Relaxed structures: Fm-3m Fe3Si(100) on Fd-3m ZnGa2O4(100)

2 cells of Fe3Si(100) on 1 of ZnGa2O4(100), with [010] along [011]; the film is strained by +4.9% and +4.9% in the plane and −5.4% along its normal. The learned potential PET-MAD placed the film on the substrate, for up to three pairs of terminations. DFT then relaxed up to 6 Å on each side of the interface, with the rest of the substrate held and the rest of the film rigid, and the same atoms of each slab alone.

The interface (30 Fe, 18 Ga, 36 O, 10 Si and 9 Zn atoms), relaxed in r2SCAN+rVV10:
103
Lattice="5.8848 0 0 0 5.8848 0 0 0 46.08" pbc="T T F"
O 1.332 3.342 6.887
O 4.409 5.254 7.276
Ga 5.814 4.226 7.359
Zn 2.412 2.984 8.355
Ga 4.343 5.882 9.076
O 5.83 1.241 9.205
O 2.846 1.336 9.293
O 0.041 4.487 9.291
O 2.821 4.586 9.431
Ga 1.335 0.024 9.521
Zn 5.871 2.815 10.358
O 4.246 0.009 11.237
O 1.597 0.03 11.399
Ga 2.969 1.47 11.388
Ga 2.954 4.426 11.389
O 1.618 2.926 11.473
O 4.271 2.94 11.473
Zn 5.804 0 12.433
O 2.942 1.605 13.368
O 2.942 4.279 13.368
Ga 1.471 2.942 13.463
Ga 4.414 2.942 13.463
O 0 1.605 13.558
O 0 4.279 13.558
Zn 2.942 0 14.503
O 1.337 2.942 15.449
O 4.548 2.942 15.449
Ga 0 1.471 15.543
Ga 0 4.414 15.543
O 1.337 0 15.639
O 4.548 0 15.639
Zn 2.942 2.942 16.584
O 0 1.337 17.529
O 0 4.548 17.529
Ga 1.471 0 17.624
Ga 4.414 0 17.624
O 2.942 1.337 17.719
O 2.942 4.548 17.719
Zn 0 2.942 18.664
O 1.605 0 19.61
O 4.279 0 19.61
Ga 2.942 1.471 19.705
Ga 2.942 4.414 19.705
O 1.605 2.942 19.8
O 4.279 2.942 19.8
Zn 0.002 5.839 20.739
O 2.942 1.619 21.678
O 2.942 4.269 21.693
O 0.006 1.595 21.813
Ga 4.415 2.942 21.778
Ga 1.463 2.951 21.789
O 5.882 4.258 21.914
Zn 3.019 0.011 22.784
Ga 5.881 1.371 23.738
O 1.278 2.838 23.789
O 4.532 2.881 23.781
O 4.611 0.015 23.902
Ga 5.789 4.406 23.954
O 1.426 5.857 23.952
Zn 2.915 2.708 24.928
Ga 2.142 5.192 25.693
O 0.255 4.644 25.842
O 5.099 1.86 26.575
Fe 3.472 0.801 27.076
Fe 0.349 0.44 27.23
Fe 0.652 3.298 27.151
Fe 3.147 3.409 27.265
Fe 1.98 5.095 28.547
Fe 4.787 2.083 28.644
Si 4.667 4.987 28.635
Si 1.911 1.893 28.655
Fe 0.425 3.559 29.78
Fe 0.362 0.555 29.867
Fe 3.301 3.514 29.917
Fe 3.36 0.595 29.985
Fe 1.812 2.066 31.211
Si 4.849 2.087 31.201
Si 1.834 4.982 31.197
Fe 4.833 4.97 31.211
Fe 0.387 0.578 32.512
Fe 3.329 0.578 32.512
Fe 0.387 3.521 32.512
Fe 3.329 3.521 32.512
Si 1.858 2.05 33.838
Fe 4.8 2.05 33.838
Fe 1.858 4.992 33.838
Si 4.8 4.992 33.838
Fe 0.387 0.578 35.164
Fe 3.329 0.578 35.164
Fe 0.387 3.521 35.164
Fe 3.329 3.521 35.164
Fe 1.858 2.05 36.49
Si 4.8 2.05 36.49
Si 1.858 4.992 36.49
Fe 4.8 4.992 36.49
Fe 0.387 0.578 37.816
Fe 3.329 0.578 37.816
Fe 0.387 3.521 37.816
Fe 3.329 3.521 37.816
Si 1.858 2.05 39.143
Fe 4.8 2.05 39.143
Fe 1.858 4.992 39.143
Si 4.8 4.992 39.143

The strained slab of Fm-3m Fe3Si(100) alone (30 Fe and 10 Si atoms), relaxed in r2SCAN+rVV10:
40
Lattice="5.8848 0 0 0 5.8848 0 0 0 25.6" pbc="T T F"
Fe 0.551 0.599 6.833
Fe 3.495 0.598 6.833
Fe 0.552 3.54 6.833
Fe 3.494 3.541 6.833
Si 2.023 2.07 8.242
Fe 4.965 2.07 8.172
Fe 2.023 5.013 8.172
Si 4.966 5.012 8.242
Fe 0.552 0.599 9.505
Fe 3.495 0.599 9.505
Fe 0.552 3.541 9.505
Fe 3.494 3.541 9.505
Fe 2.023 2.07 10.832
Si 4.966 2.07 10.809
Si 2.023 5.012 10.809
Fe 4.966 5.012 10.832
Fe 0.552 0.599 12.137
Fe 3.495 0.599 12.137
Fe 0.552 3.541 12.137
Fe 3.495 3.541 12.137
Si 2.023 2.07 13.463
Fe 4.966 2.07 13.463
Fe 2.023 5.012 13.463
Si 4.966 5.012 13.463
Fe 0.552 0.599 14.789
Fe 3.495 0.599 14.789
Fe 0.552 3.541 14.789
Fe 3.495 3.541 14.789
Fe 2.023 2.07 16.115
Si 4.966 2.07 16.115
Si 2.023 5.012 16.115
Fe 4.966 5.012 16.115
Fe 0.552 0.599 17.442
Fe 3.495 0.599 17.442
Fe 0.552 3.541 17.442
Fe 3.495 3.541 17.442
Si 2.023 2.07 18.768
Fe 4.966 2.07 18.768
Fe 2.023 5.012 18.768
Si 4.966 5.012 18.768

The interface (30 Fe, 18 Ga, 36 O, 10 Si and 9 Zn atoms), relaxed in r2SCAN+rVV10:
103
Lattice="5.8848 0 0 0 5.8848 0 0 0 46.08" pbc="T T F"
O 1.43 2.676 6.784
O 4.224 3.878 6.804
Ga 5.842 3.439 7.147
Zn 2.922 2.997 7.84
O 5.827 1.24 8.942
O 0.058 4.543 8.893
Ga 1.42 0.058 9.144
O 2.95 1.308 9.066
O 2.896 4.616 9.148
Ga 4.431 5.833 9.09
Zn 0.006 2.873 10.071
O 4.273 5.873 11.049
O 1.605 0.027 11.078
Ga 2.963 1.48 11.103
Ga 2.927 4.418 11.121
O 1.61 2.937 11.2
O 4.279 2.945 11.197
Zn 5.872 0.001 12.186
O 2.942 1.605 13.098
O 2.942 4.279 13.098
Ga 1.471 2.942 13.193
Ga 4.414 2.942 13.193
O 0 1.605 13.287
O 0 4.279 13.287
Zn 2.942 0 14.233
O 1.337 2.942 15.178
O 4.548 2.942 15.178
Ga 0 1.471 15.273
Ga 0 4.414 15.273
O 1.337 0 15.368
O 4.548 0 15.368
Zn 2.942 2.942 16.313
O 0 1.337 17.259
O 0 4.548 17.259
Ga 1.471 0 17.354
Ga 4.414 0 17.354
O 2.942 1.337 17.449
O 2.942 4.548 17.449
Zn 0 2.942 18.394
O 1.605 0 19.339
O 4.279 0 19.339
Ga 2.942 1.471 19.434
Ga 2.942 4.414 19.434
O 1.605 2.942 19.529
O 4.279 2.942 19.529
Zn 0 0.018 20.456
O 2.948 1.606 21.435
O 2.943 4.279 21.432
Ga 1.479 2.928 21.507
Ga 4.411 2.95 21.5
O 0.024 4.269 21.538
O 5.884 1.619 21.59
Zn 2.99 0.003 22.625
O 1.27 2.959 23.514
O 4.575 2.987 23.51
Ga 0.009 4.477 23.456
Ga 5.817 1.447 23.553
O 4.654 5.857 23.611
O 1.334 0.029 23.749
Zn 2.93 2.991 24.622
O 3.261 1.363 25.568
Ga 1.721 0.3 25.712
O 2.409 4.377 25.87
Fe 3.962 1.216 27.285
Fe 3.651 4.469 27.341
Fe 1.047 4.098 27.404
Fe 0.606 1.487 27.558
Fe 5.073 2.987 28.725
Fe 2.265 5.851 28.735
Si 2.399 2.754 28.807
Si 5.286 5.641 28.771
Fe 3.806 1.338 30.036
Fe 0.756 1.382 30.011
Fe 0.854 4.257 30.018
Fe 3.705 4.356 30.103
Fe 2.28 2.806 31.366
Si 5.232 2.833 31.355
Si 2.261 5.798 31.358
Fe 5.251 5.766 31.366
Fe 0.82 1.348 32.669
Fe 3.762 1.348 32.669
Fe 0.82 4.291 32.669
Fe 3.762 4.291 32.669
Si 2.291 2.82 33.995
Fe 5.233 2.82 33.995
Fe 2.291 5.762 33.995
Si 5.233 5.762 33.995
Fe 0.82 1.348 35.322
Fe 3.762 1.348 35.322
Fe 0.82 4.291 35.322
Fe 3.762 4.291 35.322
Fe 2.291 2.82 36.648
Si 5.233 2.82 36.648
Si 2.291 5.762 36.648
Fe 5.233 5.762 36.648
Fe 0.82 1.348 37.974
Fe 3.762 1.348 37.974
Fe 0.82 4.291 37.974
Fe 3.762 4.291 37.974
Si 2.291 2.82 39.3
Fe 5.233 2.82 39.3
Fe 2.291 5.762 39.3
Si 5.233 5.762 39.3

The interface (30 Fe, 18 Ga, 36 O, 10 Si and 9 Zn atoms), relaxed in r2SCAN+rVV10:
103
Lattice="5.8848 0 0 0 5.8848 0 0 0 46.08" pbc="T T F"
O 1.332 3.342 6.712
O 4.409 5.254 7.1
Ga 5.814 4.226 7.183
Zn 2.412 2.984 8.179
Ga 4.343 5.882 8.9
O 5.83 1.241 9.029
O 2.846 1.336 9.117
O 0.041 4.487 9.116
Ga 1.335 0.024 9.345
O 2.821 4.586 9.255
Zn 5.871 2.815 10.182
O 4.246 0.009 11.061
O 1.597 0.03 11.223
Ga 2.969 1.47 11.212
Ga 2.954 4.426 11.213
O 1.618 2.926 11.297
O 4.271 2.94 11.297
Zn 5.804 0 12.257
O 2.942 1.605 13.192
O 2.942 4.279 13.192
Ga 1.471 2.942 13.287
Ga 4.414 2.942 13.287
O 0 1.605 13.382
O 0 4.279 13.382
Zn 2.942 0 14.327
O 1.337 2.942 15.273
O 4.548 2.942 15.273
Ga 0 1.471 15.368
Ga 0 4.414 15.368
O 1.337 0 15.463
O 4.548 0 15.463
Zn 2.942 2.942 16.408
Ga 1.471 0 17.448
Ga 4.414 0 17.448
O 0 1.337 17.353
O 0 4.548 17.353
O 2.942 1.337 17.543
O 2.942 4.548 17.543
Zn 0 2.942 18.489
O 1.605 0 19.434
O 4.279 0 19.434
Ga 2.942 1.471 19.529
Ga 2.942 4.414 19.529
O 1.605 2.942 19.624
O 4.279 2.942 19.624
Zn 0.001 5.828 20.564
O 2.947 1.627 21.512
O 2.947 4.267 21.52
O 0 1.596 21.638
Ga 4.418 2.948 21.605
Ga 1.462 2.961 21.612
O 5.873 4.246 21.731
Zn 3.048 0.012 22.607
Ga 0.014 1.346 23.54
O 1.284 2.844 23.603
O 4.55 2.876 23.659
O 1.398 5.821 23.707
O 4.63 5.874 23.737
Ga 5.813 4.377 23.828
Zn 2.909 2.785 24.717
Ga 2.103 5.358 25.472
O 0.35 4.547 25.691
O 2.65 1.237 25.792
Fe 5.851 4.352 27.506
Fe 2.946 1.45 27.606
Si 2.991 4.313 27.64
Si 5.848 1.445 27.774
Fe 1.47 2.908 28.909
Fe 4.41 2.909 28.928
Fe 1.473 5.815 28.871
Fe 4.407 5.817 28.907
Si 2.941 1.415 30.204
Si 0.003 4.369 30.201
Fe 0.005 1.412 30.28
Fe 2.932 4.373 30.261
Fe 1.474 2.889 31.562
Fe 4.416 2.891 31.558
Fe 1.474 5.832 31.568
Fe 4.416 5.83 31.563
Si 0.005 1.417 32.862
Fe 2.947 1.417 32.862
Fe 0.005 4.36 32.862
Si 2.947 4.36 32.862
Fe 1.476 2.889 34.189
Fe 4.418 2.889 34.189
Fe 1.476 5.831 34.189
Fe 4.418 5.831 34.189
Fe 0.005 1.417 35.515
Si 2.947 1.417 35.515
Si 0.005 4.36 35.515
Fe 2.947 4.36 35.515
Fe 1.476 2.889 36.841
Fe 4.418 2.889 36.841
Fe 1.476 5.831 36.841
Fe 4.418 5.831 36.841
Si 0.005 1.417 38.167
Fe 2.947 1.417 38.167
Fe 0.005 4.36 38.167
Si 2.947 4.36 38.167
Fe 1.476 2.889 39.493
Fe 4.418 2.889 39.493
Fe 1.476 5.831 39.493
Fe 4.418 5.831 39.493

The strained slab of Fm-3m Fe3Si(100) alone (30 Fe and 10 Si atoms), relaxed in r2SCAN+rVV10:
40
Lattice="5.8848 0 0 0 5.8848 0 0 0 25.6" pbc="T T F"
Si 0.117 1.374 6.947
Fe 3.059 1.373 6.892
Fe 0.116 4.316 6.892
Si 3.059 4.316 6.947
Fe 1.588 2.845 8.139
Fe 4.53 2.845 8.14
Fe 1.588 5.787 8.14
Fe 4.53 5.787 8.139
Fe 0.117 1.374 9.514
Si 3.059 1.374 9.492
Si 0.117 4.316 9.492
Fe 3.059 4.316 9.514
Fe 1.588 2.845 10.819
Fe 4.53 2.845 10.819
Fe 1.588 5.787 10.819
Fe 4.53 5.787 10.819
Si 0.117 1.374 12.137
Fe 3.059 1.374 12.137
Fe 0.117 4.316 12.137
Si 3.059 4.316 12.137
Fe 1.588 2.845 13.463
Fe 4.53 2.845 13.463
Fe 1.588 5.787 13.463
Fe 4.53 5.787 13.463
Fe 0.117 1.374 14.789
Si 3.059 1.374 14.789
Si 0.117 4.316 14.789
Fe 3.059 4.316 14.789
Fe 1.588 2.845 16.115
Fe 4.53 2.845 16.115
Fe 1.588 5.787 16.115
Fe 4.53 5.787 16.115
Si 0.117 1.374 17.442
Fe 3.059 1.374 17.442
Fe 0.117 4.316 17.442
Si 3.059 4.316 17.442
Fe 1.588 2.845 18.768
Fe 4.53 2.845 18.768
Fe 1.588 5.787 18.768
Fe 4.53 5.787 18.768
